Relaxed structures from a DFT study of H2Se adsorbed on hydroxylated α-Al2O3(0001), with 15.3 bridging OH per nm²

They can include metastable forms and reference structures, such as a clean host or a free molecule. Learned potentials proposed many of the starting structures, and made any amorphous part.

The free adsorbate (H2Se), relaxed in r2SCAN+rVV10:
3
H2Se
Se 0.009 0.683 0.057
H -1.045 -0.325 -0.057
H 1.036 -0.357 0

A slab (Al49H23O84Se), relaxed in r2SCAN+rVV10 with the first 35 atoms held:
157
Lattice="12.5758 0 0 -6.2879 10.891 0 0 0 24" pbc="T T F"
Al 0.001 0 5
Al 8.085 1.556 5
Al 3.594 3.112 5
Al -0.897 4.668 5
Al 7.187 6.224 5
Al 2.696 7.78 5
Al -1.796 9.335 5
O 11.002 0.59 5.137
O 1.299 1.069 5.137
O 3.871 1.453 5.137
O 6.511 2.146 5.137
O 9.383 2.625 5.137
O -0.621 3.009 5.137
O 2.019 3.702 5.137
O 4.892 4.181 5.137
O 7.464 4.565 5.137
O -2.472 5.258 5.137
O 0.401 5.737 5.137
O 2.972 6.121 5.137
O 5.612 6.814 5.137
O -4.091 7.293 5.137
O -1.519 7.677 5.137
O 1.121 8.369 5.137
O 3.994 8.848 5.137
O 6.565 9.233 5.137
O -3.37 9.925 5.137
O -0.498 10.404 5.137
O 2.074 10.789 5.137
Al 5.391 1.038 6.002
Al 0.899 2.594 6.002
Al 8.984 4.149 6.002
Al 4.492 5.705 6.002
Al 0.001 7.261 6.002
Al -4.49 8.817 6.002
Al 3.594 10.373 6.002
Al 2.696 0.519 6.281
Al 10.78 2.075 6.281
Al 6.29 3.631 6.28
Al 1.797 5.188 6.28
Al -2.694 6.743 6.281
Al 5.391 8.299 6.282
Al 0.899 9.854 6.281
O 4.276 0.066 7.28
O 6.789 0.559 7.278
O 9.598 0.933 7.279
O -0.215 1.621 7.281
O 2.297 2.116 7.278
O 5.107 2.489 7.277
O 7.869 3.177 7.281
O 10.382 3.67 7.277
O 0.616 4.045 7.279
O 3.376 4.733 7.281
O 5.89 5.227 7.278
O 8.699 5.6 7.278
O -1.115 6.289 7.279
O 1.4 6.783 7.278
O 4.207 7.156 7.281
O 6.97 7.845 7.281
O -3.093 8.339 7.278
O -0.283 8.712 7.279
O 2.479 9.401 7.28
O 4.992 9.894 7.279
O -4.775 10.269 7.279
Al 3.595 3.11 8.144
Al -0.898 4.667 8.15
Al 0.002 -0.001 8.152
Al 8.087 1.554 8.152
Al 7.188 6.222 8.152
Al 2.695 7.779 8.152
Al -1.796 9.334 8.151
Al 5.39 1.036 8.611
Al 0.895 2.595 8.613
Al 8.98 4.149 8.612
Al 4.489 5.707 8.611
Al -0.003 7.264 8.611
Al -4.494 8.818 8.612
Al 3.592 10.373 8.613
O 8.361 0.12 9.464
O 11.187 0.478 9.468
O 1.114 0.966 9.468
O 3.867 1.675 9.459
O 6.695 2.033 9.467
O 9.198 2.52 9.466
O -0.623 3.233 9.463
O 2.204 3.592 9.474
O 4.707 4.074 9.464
O 7.461 4.788 9.463
O -2.289 5.145 9.465
O 0.212 5.632 9.461
O 2.97 6.341 9.468
O 5.795 6.701 9.469
O 8.298 7.187 9.466
O -1.522 7.901 9.462
O 1.306 8.258 9.467
O 3.808 8.742 9.468
O 6.565 9.457 9.465
O -3.188 9.814 9.467
O -0.684 10.299 9.465
Al 2.695 0.516 10.39
Al 10.781 2.074 10.39
Al 6.295 3.629 10.389
Al 1.786 5.189 10.384
Al -2.694 6.741 10.387
Al 5.393 8.297 10.389
Al 0.9 9.852 10.389
Al 12.554 0.022 10.725
Al 8.064 1.575 10.723
Al 3.584 3.117 10.703
Al -0.922 4.687 10.72
Al 7.165 6.244 10.724
Al 2.675 7.8 10.725
Al -1.819 9.355 10.722
O 6.937 0.444 11.608
H 4.825 0.598 11.648
O 9.605 1.098 11.569
O -0.424 1.542 11.628
O 2.459 2.009 11.619
O 5.117 2.655 11.562
O 7.664 3.098 11.627
O -2.045 3.556 11.609
O 0.621 4.225 11.573
O 3.202 4.66 11.613
O 6.036 5.112 11.609
H 3.954 5.282 11.631
O 8.706 5.766 11.566
O -1.323 6.21 11.622
O 1.541 6.669 11.596
H -0.572 6.827 11.643
O 4.215 7.319 11.571
O 6.764 7.765 11.628
O -2.947 8.224 11.606
O -0.279 8.88 11.569
O 2.272 9.319 11.63
O 5.141 9.778 11.61
O -4.768 10.442 11.572
O -2.219 10.878 11.624
H 0.326 2.16 11.659
H 8.418 3.711 11.65
H 7.519 8.378 11.653
H 3.023 9.936 11.654
H 7.321 0.165 12.443
H 2.862 1.715 12.441
H -1.66 3.283 12.445
H 6.418 4.826 12.442
H -2.563 7.944 12.441
H 5.532 9.499 12.442
H 9.775 1.351 12.476
H 5.278 2.871 12.48
H 0.726 4.487 12.492
H 8.88 6.008 12.475
H 1.829 6.428 12.479
H 4.38 7.581 12.477
H -0.116 9.136 12.476
H -4.604 10.701 12.479
H 2.814 4.274 13.214
Se 2.274 3.853 14.571
H 2.983 4.935 15.259

A slab (Al49H23O84Se), relaxed in r2SCAN+rVV10 with the first 35 atoms held:
157
Lattice="12.5758 0 0 -6.2879 10.891 0 0 0 24" pbc="T T F"
Al 0.001 0 5
Al 8.085 1.556 5
Al 3.594 3.112 5
Al -0.897 4.668 5
Al 7.187 6.224 5
Al 2.696 7.78 5
Al -1.796 9.335 5
O 11.002 0.59 5.137
O 1.299 1.069 5.137
O 3.871 1.453 5.137
O 6.511 2.146 5.137
O 9.383 2.625 5.137
O -0.621 3.009 5.137
O 2.019 3.702 5.137
O 4.892 4.181 5.137
O 7.464 4.565 5.137
O -2.472 5.258 5.137
O 0.401 5.737 5.137
O 2.972 6.121 5.137
O 5.612 6.814 5.137
O -4.091 7.293 5.137
O -1.519 7.677 5.137
O 1.121 8.369 5.137
O 3.994 8.848 5.137
O 6.565 9.233 5.137
O -3.37 9.925 5.137
O -0.498 10.404 5.137
O 2.074 10.789 5.137
Al 5.391 1.038 6.002
Al 0.899 2.594 6.002
Al 8.984 4.149 6.002
Al 4.492 5.705 6.002
Al 0.001 7.261 6.002
Al -4.49 8.817 6.002
Al 3.594 10.373 6.002
Al 2.696 0.519 6.281
Al 10.78 2.074 6.281
Al 6.289 3.631 6.281
Al 1.798 5.187 6.281
Al -2.695 6.743 6.28
Al 5.39 8.299 6.281
Al 0.899 9.854 6.281
O 4.276 0.066 7.281
O 6.789 0.559 7.279
O 9.598 0.933 7.279
O -0.216 1.621 7.28
O 2.298 2.115 7.278
O 5.107 2.489 7.279
O 7.869 3.177 7.281
O 10.382 3.672 7.278
O 0.615 4.045 7.278
O 3.377 4.733 7.281
O 5.891 5.226 7.277
O 8.7 5.6 7.28
O -1.115 6.289 7.281
O 1.398 6.783 7.279
O 4.207 7.156 7.278
O 6.97 7.845 7.279
O -3.092 8.338 7.278
O -0.284 8.711 7.281
O 2.478 9.401 7.281
O 4.992 9.895 7.278
O -4.775 10.268 7.278
Al -0.896 4.666 8.144
Al 7.186 6.223 8.15
Al 8.086 1.555 8.152
Al 3.596 3.11 8.152
Al 2.697 7.778 8.152
Al -1.796 9.335 8.152
Al -6.287 10.89 8.151
Al 5.388 1.038 8.613
Al 0.899 2.592 8.611
Al 8.98 4.151 8.613
Al 4.489 5.705 8.612
Al -0.002 7.262 8.611
Al -4.495 8.82 8.611
Al 3.591 10.373 8.612
O 8.361 0.122 9.465
O 11.185 0.478 9.468
O 1.113 0.964 9.465
O 3.869 1.676 9.464
O 6.695 2.034 9.469
O 9.198 2.522 9.468
O -0.624 3.23 9.459
O 2.204 3.589 9.467
O 4.706 4.075 9.466
O 7.461 4.789 9.463
O -2.288 5.147 9.474
O 0.216 5.629 9.464
O 2.97 6.344 9.464
O 5.795 6.701 9.465
O 8.296 7.188 9.461
O -1.522 7.897 9.468
O 1.304 8.257 9.47
O 3.806 8.743 9.466
O 6.563 9.457 9.462
O -3.185 9.813 9.467
O -0.683 10.298 9.468
Al 2.696 0.517 10.389
Al 10.779 2.071 10.39
Al 6.29 3.63 10.391
Al 1.804 5.185 10.389
Al -2.706 6.745 10.384
Al 5.39 8.297 10.387
Al 0.902 9.853 10.389
Al 12.553 0.019 10.722
Al 8.063 1.578 10.725
Al 3.573 3.131 10.724
Al -0.908 4.672 10.703
Al 7.162 6.243 10.72
Al 2.674 7.8 10.724
Al -1.816 9.356 10.725
O 6.938 0.443 11.61
O 9.604 1.107 11.572
O -0.423 1.542 11.624
O 2.445 2 11.608
H 0.333 2.154 11.648
O 5.113 2.654 11.569
O 7.661 3.098 11.629
O -2.033 3.565 11.619
O 0.625 4.21 11.563
O 3.172 4.654 11.627
O 6.039 5.112 11.61
O 8.706 5.781 11.573
O -1.289 6.216 11.613
O 1.545 6.668 11.609
H -0.537 6.838 11.632
O 4.214 7.321 11.566
O 6.761 7.766 11.622
O -2.951 8.225 11.596
H 7.512 8.383 11.644
O -0.276 8.874 11.571
O 2.272 9.321 11.628
O 5.138 9.779 11.606
O -4.77 10.435 11.569
O -2.22 10.875 11.63
H 4.819 0.601 11.654
H 8.411 3.716 11.659
H 3.926 5.267 11.651
H 3.027 9.933 11.653
H 7.328 0.164 12.442
H 2.829 1.722 12.443
H -1.629 3.271 12.441
H 6.424 4.839 12.446
H 1.927 6.382 12.442
H 5.521 9.5 12.441
H 9.768 1.367 12.479
H 5.284 2.906 12.476
H 0.785 4.428 12.481
H 8.812 6.042 12.492
H 4.389 7.564 12.475
H -2.662 7.984 12.479
H -0.112 9.137 12.477
H -4.608 10.692 12.476
H -1.675 5.832 13.21
Se -2.21 5.412 14.571
H -1.502 6.497 15.254

A slab (Al49H23O84Se), relaxed in r2SCAN+rVV10 with the first 35 atoms held:
157
Lattice="12.5758 0 0 -6.2879 10.891 0 0 0 24" pbc="T T F"
Al 0.001 0 5
Al 8.085 1.556 5
Al 3.594 3.112 5
Al -0.897 4.668 5
Al 7.187 6.224 5
Al 2.696 7.78 5
Al -1.796 9.335 5
O 11.002 0.59 5.137
O 1.299 1.069 5.137
O 3.871 1.453 5.137
O 6.511 2.146 5.137
O 9.383 2.625 5.137
O -0.621 3.009 5.137
O 2.019 3.702 5.137
O 4.892 4.181 5.137
O 7.464 4.565 5.137
O -2.472 5.258 5.137
O 0.401 5.737 5.137
O 2.972 6.121 5.137
O 5.612 6.814 5.137
O -4.091 7.293 5.137
O -1.519 7.677 5.137
O 1.121 8.369 5.137
O 3.994 8.848 5.137
O 6.565 9.233 5.137
O -3.37 9.925 5.137
O -0.498 10.404 5.137
O 2.074 10.789 5.137
Al 5.391 1.038 6.002
Al 0.899 2.594 6.002
Al 8.984 4.149 6.002
Al 4.492 5.705 6.002
Al 0.001 7.261 6.002
Al -4.49 8.817 6.002
Al 3.594 10.373 6.002
Al 2.696 0.519 6.28
Al 10.78 2.075 6.281
Al 6.29 3.631 6.28
Al 1.797 5.188 6.28
Al -2.694 6.743 6.281
Al 5.39 8.299 6.282
Al 0.899 9.854 6.281
O 4.276 0.066 7.28
O 6.789 0.559 7.278
O 9.598 0.933 7.279
O -0.216 1.621 7.281
O 2.297 2.116 7.278
O 5.107 2.489 7.278
O 7.869 3.177 7.281
O 10.382 3.67 7.277
O 0.615 4.045 7.279
O 3.376 4.733 7.281
O 5.89 5.227 7.278
O 8.699 5.6 7.278
O -1.115 6.289 7.279
O 1.4 6.783 7.278
O 4.207 7.156 7.281
O 6.97 7.845 7.281
O -3.093 8.339 7.278
O -0.283 8.712 7.279
O 2.479 9.401 7.281
O 4.992 9.894 7.279
O -4.775 10.269 7.279
Al 3.595 3.11 8.144
Al -0.898 4.667 8.149
Al 8.087 1.554 8.152
Al 7.188 6.222 8.152
Al 2.695 7.779 8.152
Al -1.796 9.334 8.151
Al -6.286 10.89 8.153
Al 5.39 1.036 8.61
Al 0.895 2.595 8.613
Al 8.98 4.149 8.612
Al 4.489 5.707 8.611
Al -0.003 7.264 8.611
Al -4.494 8.818 8.612
Al 3.592 10.373 8.613
O 8.361 0.12 9.465
O 11.187 0.478 9.47
O 1.113 0.966 9.468
O 3.868 1.675 9.459
O 6.695 2.033 9.467
O 9.198 2.52 9.466
O -0.622 3.233 9.464
O 2.203 3.592 9.474
O 4.707 4.074 9.464
O 7.461 4.788 9.463
O -2.289 5.146 9.465
O 0.212 5.632 9.461
O 2.969 6.341 9.468
O 5.795 6.701 9.469
O 8.297 7.187 9.466
O -1.522 7.901 9.463
O 1.306 8.258 9.466
O 3.808 8.742 9.468
O 6.564 9.457 9.465
O -3.187 9.813 9.467
O -0.684 10.299 9.466
Al 2.696 0.516 10.389
Al 10.781 2.074 10.39
Al 6.294 3.629 10.389
Al 1.787 5.189 10.385
Al -2.695 6.741 10.387
Al 5.393 8.297 10.389
Al 0.9 9.852 10.389
Al 12.554 0.022 10.725
Al 8.064 1.575 10.723
Al 3.582 3.118 10.705
Al -0.922 4.688 10.72
Al 7.165 6.244 10.724
Al 2.675 7.8 10.726
Al -1.819 9.355 10.722
O 6.937 0.444 11.608
H 4.823 0.599 11.648
O 9.605 1.099 11.569
O -0.421 1.544 11.631
O 2.456 2.007 11.614
H 0.33 2.162 11.65
O 5.116 2.654 11.563
O 7.663 3.097 11.627
O -2.046 3.557 11.608
O 0.62 4.226 11.576
O 3.198 4.658 11.614
O 6.036 5.111 11.609
H 3.949 5.281 11.631
O 8.705 5.766 11.566
O -1.324 6.21 11.622
O 1.54 6.669 11.595
H -0.573 6.828 11.643
O 4.215 7.319 11.571
O 6.764 7.765 11.628
O -2.946 8.224 11.607
O -0.279 8.88 11.569
O 2.271 9.319 11.63
O 5.142 9.778 11.611
O -4.767 10.44 11.57
O -2.22 10.877 11.625
H 8.417 3.712 11.65
H 7.519 8.377 11.652
H 3.023 9.935 11.655
H 7.321 0.165 12.443
H 2.856 1.721 12.44
H -1.661 3.284 12.444
H 6.419 4.827 12.442
H -2.562 7.943 12.441
H 5.532 9.496 12.442
H 9.772 1.353 12.476
H 5.281 2.874 12.48
H 0.73 4.508 12.487
H 8.878 6.01 12.475
H 1.822 6.435 12.483
H 4.379 7.578 12.478
H -0.115 9.134 12.476
H -4.595 10.689 12.477
H 2.799 4.317 13.266
H 1.454 2.983 14.208
Se 2.306 4.079 14.678

A slab (Al49H23O84Se), relaxed in r2SCAN+rVV10 with the first 35 atoms held:
157
Lattice="12.5758 0 0 -6.2879 10.891 0 0 0 24" pbc="T T F"
Al 0.001 0 5
Al 8.085 1.556 5
Al 3.594 3.112 5
Al -0.897 4.668 5
Al 7.187 6.224 5
Al 2.696 7.78 5
Al -1.796 9.335 5
O 11.002 0.59 5.137
O 1.299 1.069 5.137
O 3.871 1.453 5.137
O 6.511 2.146 5.137
O 9.383 2.625 5.137
O -0.621 3.009 5.137
O 2.019 3.702 5.137
O 4.892 4.181 5.137
O 7.464 4.565 5.137
O -2.472 5.258 5.137
O 0.401 5.737 5.137
O 2.972 6.121 5.137
O 5.612 6.814 5.137
O -4.091 7.293 5.137
O -1.519 7.677 5.137
O 1.121 8.369 5.137
O 3.994 8.848 5.137
O 6.565 9.233 5.137
O -3.37 9.925 5.137
O -0.498 10.404 5.137
O 2.074 10.789 5.137
Al 5.391 1.038 6.002
Al 0.899 2.594 6.002
Al 8.984 4.149 6.002
Al 4.492 5.705 6.002
Al 0.001 7.261 6.002
Al -4.49 8.817 6.002
Al 3.594 10.373 6.002
Al 2.696 0.52 6.281
Al 10.78 2.075 6.281
Al 6.289 3.631 6.281
Al 1.798 5.187 6.281
Al -2.694 6.742 6.281
Al 5.39 8.299 6.281
Al 0.899 9.854 6.281
O 4.274 0.065 7.282
O 6.788 0.559 7.277
O 9.597 0.933 7.278
O -0.216 1.622 7.279
O 2.297 2.115 7.277
O 5.106 2.489 7.279
O 7.868 3.177 7.281
O 10.382 3.671 7.278
O 0.615 4.045 7.278
O 3.377 4.733 7.281
O 5.891 5.227 7.279
O 8.699 5.601 7.279
O -1.114 6.289 7.28
O 1.399 6.783 7.278
O 4.209 7.156 7.279
O 6.971 7.845 7.281
O -3.092 8.339 7.279
O -0.283 8.711 7.278
O 2.479 9.4 7.28
O 4.993 9.894 7.278
O -4.774 10.268 7.28
Al 0.001 0 8.149
Al -1.794 9.334 8.149
Al 8.085 1.554 8.152
Al 3.594 3.111 8.152
Al -0.897 4.666 8.15
Al 7.187 6.222 8.152
Al 2.697 7.778 8.152
Al 5.387 1.039 8.612
Al 0.896 2.595 8.611
Al 8.98 4.149 8.611
Al 4.489 5.706 8.613
Al 0 7.261 8.611
Al -4.495 8.819 8.612
Al 3.59 10.373 8.611
O 8.36 0.121 9.463
O 11.185 0.478 9.465
O 1.112 0.964 9.463
O 3.867 1.677 9.463
O 6.694 2.034 9.468
O 9.196 2.52 9.466
O -0.623 3.232 9.462
O 2.203 3.59 9.467
O 4.706 4.076 9.467
O 7.463 4.79 9.465
O -2.289 5.145 9.467
O 0.214 5.631 9.465
O 2.97 6.344 9.464
O 5.797 6.702 9.469
O 8.3 7.191 9.469
O -1.521 7.899 9.462
O 1.304 8.258 9.468
O 3.807 8.743 9.466
O 6.564 9.456 9.466
O -3.191 9.809 9.477
O -0.683 10.297 9.462
Al 2.693 0.52 10.39
Al 10.78 2.073 10.386
Al 6.29 3.63 10.389
Al 1.799 5.185 10.387
Al -2.694 6.739 10.379
Al 5.389 8.297 10.389
Al 0.902 9.854 10.39
Al 12.552 0.019 10.718
Al 8.063 1.577 10.723
Al 3.571 3.131 10.726
Al -0.92 4.685 10.722
Al 7.165 6.245 10.724
Al 2.672 7.8 10.723
Al -1.812 9.352 10.716
O 6.935 0.446 11.607
H 4.832 0.613 11.627
O 9.605 1.099 11.566
O -0.423 1.542 11.624
O 2.442 2.001 11.605
H 0.329 2.158 11.644
O 5.114 2.655 11.567
O 7.662 3.098 11.628
O -2.046 3.555 11.608
O 0.621 4.21 11.566
O 3.169 4.653 11.629
O 6.041 5.112 11.61
O 8.709 5.773 11.569
O -1.315 6.211 11.624
O 1.545 6.668 11.607
H -0.551 6.814 11.639
O 4.213 7.322 11.568
O 6.763 7.766 11.631
O -2.916 8.218 11.641
O -0.275 8.883 11.569
O 2.273 9.322 11.627
O 5.139 9.779 11.608
H 3.026 9.937 11.649
O -4.775 10.447 11.585
O -2.206 10.883 11.609
H 8.417 3.711 11.652
H 3.922 5.269 11.652
H 7.507 8.389 11.661
H 7.31 0.166 12.445
H -1.656 3.272 12.438
H 6.431 4.826 12.44
H 1.928 6.388 12.441
H -2.43 7.865 12.393
H 5.531 9.503 12.439
H 9.775 1.347 12.474
H 2.781 1.739 12.466
H 5.28 2.895 12.478
H 0.792 4.457 12.474
H 8.868 6.046 12.472
H 4.38 7.579 12.474
H -0.125 9.139 12.48
H -4.666 10.791 12.475
H -3.334 9.481 13.631
Se -2.712 10.523 14.449
H -3.32 10.002 15.685
